Relaxed structures: amorphous SiO2/HfO2 with an oxide layer of 75% V and 25% Ag

Each slab has the added oxide between SiO2 below and HfO2 above. Learned potentials melted, quenched and relaxed it. DFT then relaxed only its middle, for up to 12 steps.

A slab (Ag2Hf24O112Si24V6), relaxed in r2SCAN:
168
Lattice="10.5 0 0 0 10.5 0 0 0 30" pbc="T T F"
O 1.223 1.496 5.486
O 0.797 4.043 5.479
O 8.543 4.627 5.455
O 10.306 6.548 5.477
O 5.775 4.204 5.715
O 3.434 2.932 5.77
O 0.224 9.252 5.814
Si 10.056 5 5.959
Si 1.808 2.898 6.095
Si 1.114 0.074 6.267
Si 7.151 4.893 6.279
O 6.842 6.506 6.311
O 2.092 7.518 6.307
O 2.669 10.062 6.32
Si 0.482 7.724 6.359
O 4.549 8.046 6.617
Si 4.738 3.371 6.673
Si 3.081 8.616 6.954
Si 5.918 7.465 7.248
O 5.706 2.26 7.443
O 0.391 0.531 7.635
O 10.038 4.964 7.59
O 1.788 3.089 7.732
O 7.397 4.171 7.725
O 6.677 8.809 7.729
O 8.363 1.619 7.82
O 4.088 4.281 7.869
O 0.072 7.45 7.934
Si 7.131 2.637 8.21
Si 9.507 0.617 8.443
O 5.611 6.534 8.54
O 2.691 8.867 8.52
O 8.942 9.605 8.547
Si 2.647 4.184 8.604
O 1.87 5.605 8.594
Si 0.286 5.98 8.615
Si 7.537 9.067 9.075
O 6.812 2.764 9.754
O 6.679 10.204 9.927
O 9.762 1.137 9.952
O 10.109 5.77 10.025
Si 3.415 8.731 9.996
O 2.681 3.66 10.141
Si 6.093 6.825 10.123
O 7.532 7.849 10.146
O 7.379 5.564 10.181
O 4.807 7.946 10.188
O 3.938 10.248 10.414
V 8.746 6.216 11.022
O 2.28 8.061 10.954
Si 5.459 10.452 10.983
O 0.188 3.28 11.095
Si 9.764 1.962 11.345
Si 6.709 2.653 11.339
Si 1.656 3.89 11.386
O 5.696 1.42 11.61
O 1.649 5.483 11.659
O 8.246 2.42 11.808
O 5.897 6.502 11.766
O 10.373 7.488 11.919
Si 1.445 7.07 11.953
O 6.023 3.882 12.124
O 8.804 5.332 12.324
O 5.528 9.498 12.331
Ag 10.249 9.53 12.295
O 10.288 1.07 12.573
O 2.192 3.098 12.697
Si 5.781 5.307 12.826
O 2.22 7.206 13.415
O 4.293 5.43 13.452
V 5.104 9.55 14.02
O 6.779 5.407 14.147
Si 3.045 6.076 14.236
Ag 9.078 1.895 14.27
Si 2.161 3.254 14.292
O 2.126 4.831 14.653
O 5.747 8.266 14.714
O 5.547 0.442 14.837
O 3.445 2.431 14.889
O 7.167 2.776 14.882
O 3.397 9.639 14.982
O 0.84 2.635 15.072
V 7.133 4.285 15.45
O 3.576 6.81 15.621
O 9.797 6.889 16.023
Hf 3.886 0.994 16.08
V 3.621 8.418 16.277
O 8.492 4.421 16.463
O 5.704 4.418 16.628
Si 1.108 2.414 16.695
O 1.996 1.048 16.817
O 4.91 9.177 17.118
O 5.423 1.789 17.205
O 2.066 3.631 17.155
O 2.354 8.695 17.308
V 9.208 7.323 17.429
O 8.414 8.831 17.391
O 10.264 2.554 17.603
V 5.587 3.307 17.919
Hf 9.148 4.064 18.421
O 8.255 6.104 18.491
O 10.437 7.861 18.609
O 7.129 3.325 18.743
O 3.424 5.996 18.685
O 3.781 0.519 18.838
O 7.378 0.454 18.947
O 4.174 3.402 18.89
Hf 2.259 4.442 18.914
O 0.313 5.141 18.888
Hf 5.61 9.83 19.024
O 0.298 10.492 19.114
Hf 2.205 9.574 19.249
Hf 8.935 9.482 19.333
O 6.915 8.434 19.594
O 4.107 8.626 19.687
O 1.966 2.751 20.133
O 9.22 2.781 20.088
Hf 0.32 1.536 20.437
Hf 7.34 1.819 20.446
Hf 0.224 6.691 20.374
Hf 7.454 6.693 20.416
Hf 3.704 6.838 20.415
O 1.822 8.02 20.432
Hf 3.895 1.794 20.451
O 9.125 8.026 20.722
O 5.619 2.719 20.794
O 5.58 5.969 20.792
O 5.522 0.246 20.852
O 2.135 0.325 20.91
O 9.023 0.361 20.939
O 2.052 5.505 20.883
O 9.045 5.462 20.918
O 0.305 1.459 22.543
O 3.812 1.456 22.538
O 7.317 1.456 22.538
O 3.821 6.711 22.543
O 7.316 6.709 22.547
O 0.315 6.712 22.552
O 0.313 4.185 22.741
O 3.816 4.183 22.729
O 7.315 4.181 22.738
O 0.311 9.431 22.744
O 3.812 9.431 22.737
O 7.315 9.428 22.739
Hf 2.062 0.048 23.026
Hf 5.564 0.044 23.02
Hf 9.062 0.048 23.027
Hf 2.066 5.301 23.027
Hf 5.566 5.3 23.026
Hf 9.063 5.301 23.033
Hf 0.312 2.713 24.128
Hf 3.814 2.713 24.12
Hf 7.312 2.708 24.124
Hf 0.313 7.964 24.137
Hf 3.814 7.962 24.13
Hf 7.313 7.961 24.134
O 2.061 1.421 24.494
O 5.564 1.417 24.489
O 9.059 1.418 24.5
O 2.067 3.861 24.549
O 2.072 6.67 24.502
O 5.565 6.667 24.503
O 9.062 6.668 24.509
O 5.561 3.859 24.55
O 9.061 3.86 24.557
O 2.063 9.113 24.558
O 5.563 9.11 24.553
O 9.061 9.112 24.561

A slab (Ag2Hf24O112Si24V6), relaxed in r2SCAN:
168
Lattice="10.5 0 0 0 10.5 0 0 0 30" pbc="T T F"
O 5.078 5.465 5.407
O 4.267 8.167 5.354
O 4.216 2.88 5.482
O 3.462 0.288 5.596
O 9.48 2.924 5.794
O 6.843 3.628 5.846
O 1.594 2.156 5.876
Si 5.203 6.975 6.033
O 1.657 8.867 5.992
Si 5.261 3.991 6.107
O 6.788 7.422 6.135
Si 3.259 9.254 6.104
O 10.28 0.239 6.229
Si 3.172 1.799 6.153
O 8.656 5.58 6.316
Si 0.085 1.847 6.425
Si 8.335 3.964 6.42
O 9.494 8.159 6.365
Si 0.212 9.227 6.716
Si 8.275 7.118 6.797
O 4.516 6.729 7.472
O 4.916 3.97 7.719
O 3.715 9.208 7.674
O 3.427 1.845 7.764
O 0.013 2.103 8.026
O 8.313 3.641 8.001
O 0.502 9.185 8.334
O 8.092 7.309 8.417
Si 3.869 7.798 8.472
Si 4.4 2.756 8.692
Si 9.313 2.744 8.895
O 2.362 7.375 8.9
O 5.733 1.923 9.087
Si 1.07 8.175 9.481
O 8.334 1.613 9.581
O 10.426 7.001 9.595
O 4.856 7.921 9.738
Si 8.848 7.099 9.824
O 3.778 3.421 10.027
O 9.949 3.623 10.083
Si 6.834 1.556 10.222
O 8.294 5.801 10.662
O 8.501 8.367 10.785
O 1.384 8.966 10.806
O 6.443 0.121 10.852
Ag 1.418 0.505 10.961
O 1.621 2.708 11.195
Si 0.42 3.837 11.321
O 1.093 5.306 11.322
Si 4.846 7.394 11.257
O 6.781 2.591 11.482
Si 3.171 3.179 11.501
O 5.849 6.145 11.511
O 3.362 6.883 11.581
Si 7.359 5.866 11.994
O 3.847 1.922 12.219
O 5.362 8.603 12.179
Si 2.311 5.888 12.251
Si 6.256 9.931 12.31
Si 8.627 8.401 12.403
O 3.141 4.471 12.492
O 10.282 3.515 12.763
O 10.133 8.425 12.874
O 7.735 9.634 12.911
Si 6.99 3.037 13.024
O 7.435 4.58 12.95
O 7.952 7.023 12.979
O 5.535 0.357 13.399
O 1.631 6.715 13.462
Si 4.613 1.642 13.634
O 8.162 2.198 13.791
Si 0.878 8.117 13.847
O 1.791 9.467 13.829
O 5.614 2.897 13.873
V 9.771 2.764 14.279
O 3.524 1.377 14.779
O 0.352 1.531 14.902
Hf 1.948 0.319 15.194
O 4.118 8.161 15.201
O 9.619 3.979 15.303
Ag 8.925 6.199 15.3
O 0.23 7.944 15.324
O 7.188 7.874 16.359
V 3.68 8.238 16.714
O 2.303 9.559 16.653
O 7.099 5.12 16.832
O 1.824 4.311 16.936
O 2.448 7.085 17.06
Hf 0.65 7.94 17.279
O 4.873 6.786 17.428
V 6.586 6.799 17.375
O 8.433 2.765 17.725
O 9.777 6.532 17.661
O 4.813 9.47 17.72
O 5.764 2.789 17.773
V 7.094 3.783 17.95
O 10.444 9.586 18.069
V 2.03 3.969 18.468
O 2.762 2.424 18.59
O 6.717 7.129 19.096
O 3.424 4.763 19.24
O 2.9 10.488 19.226
O 0.429 4.187 19.348
V 4.453 9.841 19.326
O 5.879 4.533 19.423
O 8.316 4.518 19.378
O 5.279 0.918 19.617
O 8.313 0.904 19.614
Hf 9.458 2.68 19.591
Hf 4.568 2.872 19.642
Hf 9.86 6.126 19.564
O 1.081 7.122 19.631
O 3.818 8.069 19.577
Hf 4.694 6.276 19.826
O 9.033 8.025 19.819
Hf 9.819 9.931 19.877
O 0.4 1.368 20.056
O 6.024 9.374 20.606
Hf 6.897 0.73 21.009
Hf 2.131 0.826 20.996
Hf 7.398 7.89 20.994
Hf 2.303 8.019 21.005
O 6.145 2.692 21.088
Hf 7.184 4.494 21.111
O 0.873 9.56 21.086
O 3.387 2.403 21.279
O 6.078 6.243 21.336
O 8.736 2.921 21.418
O 8.698 6.08 21.416
O 3.412 6.364 21.427
O 3.417 9.742 21.516
O 8.409 9.735 21.532
O 2.179 0.938 23.12
O 7.428 0.935 23.12
O 2.178 4.436 23.121
O 7.426 4.437 23.122
O 2.178 7.937 23.119
O 7.429 7.933 23.119
O 4.706 0.937 23.321
O 9.958 0.934 23.319
O 4.706 4.44 23.32
O 9.956 4.432 23.321
O 4.707 7.938 23.318
O 9.957 7.935 23.317
Hf 3.596 2.688 23.604
Hf 8.845 2.683 23.605
Hf 3.595 6.189 23.605
Hf 8.846 6.184 23.604
Hf 3.596 9.686 23.605
Hf 8.847 9.685 23.604
Hf 0.934 0.933 24.707
Hf 6.181 0.936 24.707
Hf 0.932 4.432 24.707
Hf 6.181 4.437 24.708
Hf 0.931 7.933 24.706
Hf 6.184 7.936 24.706
O 2.229 2.684 25.078
O 5.036 2.689 25.133
O 7.476 2.685 25.076
O 10.288 2.682 25.132
O 2.23 6.187 25.078
O 5.038 6.189 25.131
O 7.48 6.188 25.079
O 10.289 6.183 25.129
O 2.229 9.685 25.078
O 5.038 9.686 25.131
O 7.478 9.688 25.076
O 10.288 9.683 25.131

A slab (Ag2Hf24O112Si24V6), relaxed in r2SCAN:
168
Lattice="10.5 0 0 0 10.5 0 0 0 30" pbc="T T F"
O 6.141 0.869 5.423
O 4.824 8.987 5.544
O 6.362 3.542 5.65
O 5.346 5.989 5.601
O 8.602 1.873 5.71
O 3.577 0.885 6.043
Si 7.016 2.098 6.05
Si 4.957 0.007 6.151
O 0.947 1.643 6.184
O 10.083 3.88 6.173
O 9.335 6.486 6.234
Si 5.143 7.518 6.211
O 1.465 5.712 6.277
Si 9.977 2.309 6.519
Si 5.979 4.816 6.58
Si 10.425 5.354 6.729
O 6.708 7.78 6.691
O 1.809 9.721 6.836
Si 2.174 0.802 6.864
Si 7.979 6.825 7.109
O 3.753 7.246 7.074
O 7.331 5.355 7.299
Si 2.366 6.455 7.428
O 6.782 2.084 7.663
O 5.356 10.391 7.749
O 5.014 4.557 7.86
O 1.222 7.476 7.973
O 9.706 1.882 8.065
Si 1.21 9.049 8.183
O 10.347 5.186 8.345
O 8.545 7.534 8.429
Si 6.513 0.741 8.52
O 2.41 1.189 8.46
O 10.334 9.829 8.459
O 7.905 10.429 8.538
O 2.702 5.34 8.555
Si 9.359 0.531 8.9
Si 4.13 4.897 9.176
O 2.055 9.397 9.544
Si 2.362 0.458 9.879
Si 10.128 5.009 9.925
O 6.093 1.191 9.97
O 4.794 6.071 10.081
Si 8.621 7.487 10.089
O 9.944 3.449 10.24
O 3.954 3.62 10.196
O 8.852 5.899 10.397
O 9.328 0.96 10.471
O 1.307 1.397 10.626
O 3.679 0.462 10.743
O 0.892 5.492 10.806
O 9.865 8.32 10.781
Si 10.4 2.084 10.943
O 7.324 8.046 10.891
Si 5.175 0.756 11.203
Si 4.608 6.066 11.707
Si 4.235 3.352 11.806
O 5.724 9.915 11.831
O 5.144 2.064 12.132
O 3.058 6.051 12.082
Si 1.484 5.939 12.232
Si 6.41 8.501 12.166
O 5.096 4.636 12.312
O 5.291 7.346 12.332
Si 10.382 8.507 12.34
O 0.089 2.466 12.509
O 2.793 3.1 12.52
O 1.061 7.431 12.619
O 0.405 10.032 12.709
Si 1.371 3.174 13.272
O 1.086 4.794 13.378
O 9.286 8.139 13.41
O 6.921 8.749 13.657
V 0.201 0.572 14.174
O 9.118 0.952 14.392
O 1.311 2.119 14.541
O 4.356 1.208 14.726
Ag 5.259 9.687 14.887
O 8.003 6.022 14.987
Hf 8.263 8.086 15.075
O 0.594 10.132 15.483
O 7.601 3.27 15.788
Ag 0.729 5.985 15.931
O 6.379 7.973 16.117
V 7.738 4.918 16.241
O 9.899 7.669 16.211
V 4.474 1.75 16.257
O 4.657 3.429 16.254
O 1.453 3.971 16.337
O 8.539 9.861 16.37
Hf 8.12 1.382 16.453
O 6.071 0.958 16.715
O 10.075 1.942 16.657
V 1.23 2.419 16.715
O 2.765 1.347 16.816
O 6.305 5.524 17.048
O 9.083 5.043 17.286
O 2.678 6.356 17.37
Hf 10.242 9.243 17.386
V 6.361 7.606 17.769
Hf 5.122 4.126 18.206
O 4.811 7.502 18.426
O 6.831 9.182 18.361
O 1.272 10.084 18.436
O 7.9 1.637 18.455
O 4.589 2.172 18.546
O 1.295 2.419 18.492
O 0.586 7.55 18.558
O 7.883 7.013 18.681
O 4.346 10.137 18.75
Hf 6.073 0.699 19.003
Hf 9.684 6.048 19.015
V 2.535 6.079 18.95
Hf 2.742 0.859 19.07
O 6.75 4.141 19.181
O 1.118 5.074 19.27
O 9.454 9.448 19.337
O 3.756 4.955 19.37
O 9.432 4.424 20.137
Hf 7.961 2.944 20.177
Hf 7.775 8.494 20.23
Hf 4.498 8.681 20.238
Hf 0.909 8.802 20.16
Hf 0.741 3.227 20.274
O 2.619 7.327 20.339
O 2.633 9.84 20.537
O 6.346 1.865 20.646
O 6.191 9.855 20.573
O 9.751 1.942 20.657
O 2.397 2.043 20.667
O 6.101 7.34 20.701
O 9.612 7.277 20.694
O 0.884 3.187 22.323
O 4.378 3.19 22.321
O 7.886 3.187 22.32
O 0.883 8.436 22.318
O 4.378 8.439 22.318
O 7.886 8.437 22.316
O 0.887 0.66 22.513
O 4.386 0.664 22.512
O 7.887 0.662 22.514
O 0.888 5.909 22.514
O 4.385 5.913 22.513
O 7.888 5.911 22.508
Hf 2.635 1.781 22.806
Hf 6.137 1.779 22.804
Hf 9.638 1.778 22.806
Hf 2.636 7.03 22.804
Hf 6.138 7.029 22.799
Hf 9.638 7.028 22.801
Hf 0.887 4.443 23.907
Hf 4.386 4.446 23.904
Hf 7.888 4.445 23.901
Hf 0.886 9.692 23.903
Hf 4.385 9.695 23.902
Hf 7.887 9.691 23.901
O 2.637 0.345 24.332
O 6.136 0.343 24.331
O 9.637 0.342 24.332
O 2.635 3.154 24.278
O 6.135 3.154 24.272
O 9.637 3.151 24.276
O 2.639 5.596 24.334
O 6.139 5.594 24.328
O 9.635 5.594 24.33
O 2.634 8.403 24.274
O 6.136 8.403 24.267
O 9.636 8.4 24.27

A slab (Ag2Hf24O112Si24V6), relaxed in r2SCAN:
168
Lattice="10.5 0 0 0 10.5 0 0 0 30" pbc="T T F"
O 1.266 4.502 5.374
O 0.423 7.21 5.483
O 9.204 5.132 5.551
O 2.024 1.841 5.7
O 6.231 4.824 5.739
O 7.524 7.031 5.808
O 1.295 9.807 5.768
Si 0.225 5.643 5.939
O 9.134 9.117 5.922
O 6.347 9.361 5.889
O 3.734 3.728 6.083
Si 7.704 5.474 6.146
Si 2.143 3.384 6.203
Si 0.193 8.676 6.208
O 3.873 10.435 6.291
Si 2.305 0.413 6.433
Si 7.675 8.526 6.369
Si 4.957 4.532 6.768
Si 5.14 9.681 6.964
O 4.251 5.845 7.406
O 0.579 5.734 7.533
O 1.551 3.405 7.745
O 7.866 5.01 7.694
O 4.654 8.32 7.704
O 0.396 8.59 7.799
O 2.048 0.667 8.017
O 5.615 3.677 7.984
O 7.579 8.41 7.995
O 5.914 10.472 8.166
O 7.849 2.363 8.434
Si 7.139 3.821 8.514
Si 4.088 7.032 8.493
Si 1.022 4.642 8.657
O 2.556 7.418 8.844
Si 7.001 9.549 8.989
Si 1.189 8.236 9.147
O 8.216 0.007 9.425
Si 2.036 0.642 9.646
O 10.214 4.705 9.645
O 2.227 4.836 9.744
Si 7.738 1.497 9.785
O 4.839 6.582 9.849
O 1.707 9.57 9.931
O 3.423 1.495 10.008
O 0.172 7.378 10.047
O 7.137 4.252 10.063
O 6.17 1.471 10.235
O 6.527 8.781 10.337
O 0.994 1.392 10.66
Si 10.179 5.991 10.707
Si 4.724 1.139 10.876
O 8.678 2.042 10.935
O 4.426 10.048 11.036
O 8.645 6.164 11.169
Si 2.138 4.811 11.393
Si 7.521 5.023 11.424
Si 4.796 6.329 11.459
Si 5.558 9.071 11.595
O 0.783 5.597 11.83
O 3.483 5.535 11.907
O 2.071 3.33 12
O 6.137 5.611 11.973
Si 1.176 1.99 12.186
O 4.857 7.773 12.197
O 4.972 1.663 12.404
Si 8.649 2.514 12.473
O 8.131 4.03 12.534
O 6.343 9.886 12.782
O 10.211 2.382 12.884
Si 6.119 0.959 13.347
O 7.591 1.598 13.27
O 1.711 1.059 13.367
Ag 8.026 8.612 13.575
O 9.886 7.559 13.802
O 9.898 10.259 14.512
Ag 3.335 10.357 14.455
O 5.558 0.889 14.817
V 0.035 8.66 14.887
Hf 0.374 1.429 15.116
O 1.772 8.838 15.154
O 9.314 2.542 15.466
O 1.847 2.863 15.527
O 4.786 6.754 15.944
O 6.781 4.285 16.111
O 4.152 4.349 16.222
O 10.208 8.298 16.491
O 6.613 9.216 16.458
V 3.093 3.104 16.649
O 4.093 9.255 16.551
Hf 5.779 0.541 16.801
V 5.683 5.341 16.792
O 0.748 0.594 16.902
V 5.317 8.13 16.894
O 3.982 1.57 16.964
Hf 8.523 3.432 17
O 9.892 5.124 16.999
O 6.839 6.661 17.139
Hf 1.632 8.917 17.298
O 7.072 1.834 17.555
O 2.596 3.245 18.232
O 1.968 7.205 18.249
O 9.701 2.7 18.325
O 5.434 5.088 18.525
V 9.662 5.653 18.582
O 2.818 9.914 18.614
O 5.248 7.905 18.683
O 5.39 0.147 18.787
Hf 10.394 0.967 18.784
O 8.174 4.852 18.805
O 0.303 9.409 18.832
O 8.957 7.262 19.012
Hf 3.445 1.369 19.06
O 8.462 0.141 19.201
Hf 6.961 6.676 19.228
V 7.027 1.241 19.553
O 1.575 1.314 19.759
O 4.903 2.494 19.834
O 0.357 5.33 19.762
Hf 1.967 6.633 20.115
O 7.516 2.607 20.197
O 7.078 8.333 20.415
Hf 9.157 8.934 20.399
Hf 5.083 9.25 20.394
Hf 5.102 4.317 20.475
Hf 1.741 9.7 20.467
O 3.252 8.173 20.614
O 3.46 5.369 20.806
O 0.462 7.917 20.766
O 3.613 0.223 20.903
O 6.567 0.297 20.946
O 6.638 5.562 20.863
O 10.338 0.053 20.96
O 1.696 4.197 22.567
O 5.199 4.188 22.57
O 8.696 4.192 22.567
O 1.691 9.443 22.566
O 5.197 9.439 22.572
O 8.687 9.442 22.57
O 1.696 1.467 22.768
O 5.196 1.464 22.775
O 8.694 1.467 22.771
O 1.694 6.719 22.752
O 5.193 6.713 22.76
O 8.691 6.716 22.756
Hf 10.442 5.602 23.045
Hf 6.945 0.35 23.063
Hf 3.444 0.352 23.062
Hf 10.443 0.352 23.056
Hf 3.442 5.6 23.05
Hf 6.943 5.597 23.05
Hf 1.692 8.183 24.146
Hf 8.692 8.181 24.149
Hf 1.696 2.938 24.152
Hf 5.198 2.935 24.157
Hf 8.698 2.938 24.155
Hf 5.194 8.18 24.15
O 3.443 4.226 24.522
O 6.948 4.225 24.525
O 10.445 4.227 24.518
O 3.439 9.471 24.524
O 6.941 9.469 24.53
O 10.439 9.472 24.521
O 3.445 1.786 24.589
O 6.947 1.784 24.591
O 10.447 1.786 24.584
O 3.44 7.031 24.576
O 6.943 7.029 24.577
O 10.444 7.031 24.572

A slab (Ag2Hf24O112Si24V6), relaxed in r2SCAN:
168
Lattice="10.5 0 0 0 10.5 0 0 0 30" pbc="T T F"
O 4.432 2.27 5.338
O 1.666 3.479 5.455
O 6.175 0.134 5.623
O 9.395 3.806 5.682
O 7.003 2.709 5.755
O 8.606 9.774 6.006
Si 5.783 1.675 6.065
Si 3.135 2.977 6.071
O 7.207 5.324 6.298
O 6.801 7.912 6.28
O 0.163 8.031 6.329
Si 0.353 3.848 6.406
Si 7.929 3.869 6.408
Si 7.053 9.508 6.449
O 0.58 0.2 6.563
O 3.737 4.37 6.636
Si 10.016 9.482 6.746
O 2.503 6.864 6.782
O 0.433 5.36 7.023
O 2.725 1.775 7.076
Si 6.63 6.561 7.185
Si 0.928 6.899 7.236
Si 3.577 5.791 7.381
O 5.041 6.431 7.473
Si 1.262 1.297 7.566
O 0.365 2.667 7.553
O 5.627 1.62 7.699
O 8.175 3.65 7.995
O 6.676 9.743 8.022
O 9.646 9.429 8.314
O 7.392 6.573 8.629
Si 6.426 0.661 8.757
O 2.892 5.455 8.813
O 0.65 7.372 8.791
O 1.536 0.612 8.994
O 7.923 1.244 9.02
Si 8.218 2.8 9.369
Si 10.197 8.502 9.514
O 5.578 0.483 10.097
Si 7.962 6.631 10.145
O 9.615 3.009 10.212
Si 3.273 4.793 10.205
O 2.938 3.208 10.322
O 8.932 7.898 10.289
O 7.024 3.209 10.441
Si 1.615 0.013 10.473
O 4.838 5.093 10.481
O 8.863 5.372 10.582
O 0.452 9.409 10.624
O 3.018 9.757 10.688
O 4.315 7.594 11.029
O 6.775 6.722 11.224
O 2.378 5.533 11.328
Si 9.467 4.129 11.406
Si 5.232 6.341 11.443
O 1.593 1.249 11.536
Si 5.412 0.66 11.697
Si 2.778 2.349 11.704
Si 3.778 8.882 11.81
O 4.176 1.651 12.034
Si 7.045 2.915 12.065
O 6.767 1.329 12.279
O 0.19 4.631 12.314
O 5.051 9.734 12.357
O 8.5 3.457 12.534
Si 1.746 4.877 12.656
O 2.392 3.393 12.906
O 5.969 3.687 12.947
O 4.877 5.963 12.961
O 2.782 8.538 13.045
O 0.236 7.839 13.637
O 2.041 5.917 13.857
Si 5.567 4.881 13.961
V 1.722 7.635 14.122
O 6.85 5.588 14.659
Ag 9.108 5.631 14.762
O 4.539 4.308 15.079
O 4.938 7.385 15.201
Ag 1.483 2.515 15.628
O 0.544 4.712 15.577
O 7.927 7.745 15.603
O 1.778 8.273 15.796
V 6.212 6.864 15.981
O 0.888 0.402 16.058
O 7.649 10.405 16.111
V 4.105 4.582 16.822
V 7.895 9.012 16.8
V 0.942 9.472 16.805
O 3.016 5.729 16.901
O 5.725 5.562 17.025
O 3.14 3.089 17.121
V 0.144 4.713 17.204
O 9.827 8.87 17.214
O 9.715 3.272 17.331
O 6.272 8.243 17.277
O 9.787 6.088 17.646
O 1.689 9.609 18.366
O 1.213 4.389 18.655
O 4.605 4.12 18.839
O 7.929 9.209 18.815
O 7.911 1.459 19.094
O 4.497 1.596 19.117
O 0.952 1.744 19.103
O 7.834 3.95 19.1
O 4.432 6.824 19.148
Hf 9.58 7.758 19.119
O 4.472 9.312 19.076
Hf 2.774 2.823 19.157
O 7.824 6.743 19.163
O 1.05 7.103 19.211
Hf 9.542 2.729 19.28
Hf 6.141 8.047 19.361
Hf 2.839 8.088 19.431
Hf 6.2 2.788 19.48
O 9.928 9.463 20.309
Hf 8.053 0.038 20.501
Hf 1.02 0.266 20.532
Hf 1.013 5.472 20.51
Hf 4.481 0.169 20.559
O 9.831 4.225 20.614
Hf 7.933 5.332 20.582
Hf 4.468 5.385 20.562
O 2.714 4.226 20.651
O 2.63 9.483 20.834
O 6.305 9.487 20.791
O 6.136 4.178 20.922
O 9.706 1.423 21.012
O 2.742 1.508 20.967
O 6.229 1.478 21.038
O 2.748 6.737 21.049
O 6.18 6.714 21.037
O 9.688 6.713 20.96
O 0.973 0.318 22.677
O 4.475 0.322 22.677
O 7.981 0.318 22.678
O 0.972 5.568 22.678
O 4.471 5.571 22.676
O 7.981 5.569 22.678
O 0.973 2.846 22.873
O 4.469 2.849 22.87
O 7.97 2.846 22.875
O 0.969 8.096 22.877
O 4.469 8.098 22.873
O 7.967 8.095 22.876
Hf 2.72 1.735 23.16
Hf 6.219 1.736 23.162
Hf 9.721 1.733 23.161
Hf 2.718 6.986 23.162
Hf 6.217 6.985 23.164
Hf 9.719 6.983 23.164
Hf 0.972 4.32 24.262
Hf 4.47 4.321 24.261
Hf 7.973 4.32 24.262
Hf 0.97 9.571 24.263
Hf 4.47 9.571 24.262
Hf 7.97 9.569 24.262
O 2.72 0.365 24.633
O 6.222 0.365 24.632
O 9.722 0.363 24.635
O 2.72 5.616 24.635
O 6.221 5.614 24.632
O 9.723 5.614 24.637
O 2.722 3.174 24.687
O 6.218 3.175 24.686
O 9.722 3.174 24.685
O 2.721 8.425 24.688
O 6.216 8.424 24.69
O 9.717 8.423 24.687
